Relaxed structures: WS2 on WSeS

In the stack, the two sheets are strained by up to about 3% to share a cell.

The stack (S21Se7W14), relaxed in r2SCAN+rVV10:
42
Lattice="8.4815 0 0 -4.2407 7.3452 0 0 0 23.7538" pbc="T T F"
Se 3.635 0.7 6.988
Se 0.606 1.749 6.988
Se 6.058 2.798 6.988
Se 3.029 3.847 6.988
Se 0 4.897 6.989
Se -3.029 5.946 6.988
Se 2.424 6.995 6.988
W -0.001 0 8.7
W 5.452 1.049 8.702
W 2.423 2.099 8.702
W -0.606 3.149 8.701
W 4.847 4.196 8.701
W 1.818 5.245 8.701
W -1.21 6.297 8.701
S 3.634 0.702 10.244
S 0.603 1.749 10.241
S 6.059 2.797 10.245
S 3.031 3.846 10.243
S 0.001 4.897 10.245
S -3.028 5.947 10.236
S 2.422 6.992 10.241
S 6.975 0.523 13.64
S 1.526 1.568 13.639
S 4.55 2.618 13.636
S -0.902 3.667 13.636
S 2.126 4.719 13.637
S -3.327 5.765 13.644
S -0.295 6.814 13.637
W 0.31 0.171 15.191
W 3.339 1.218 15.19
W 6.368 2.269 15.191
W 0.916 3.318 15.19
W 3.944 4.367 15.191
W -1.507 5.416 15.19
W 1.522 6.466 15.19
S 6.975 0.52 16.743
S 1.522 1.569 16.742
S 4.55 2.618 16.743
S -0.901 3.668 16.744
S 2.127 4.717 16.742
S -3.325 5.767 16.743
S -0.296 6.815 16.742
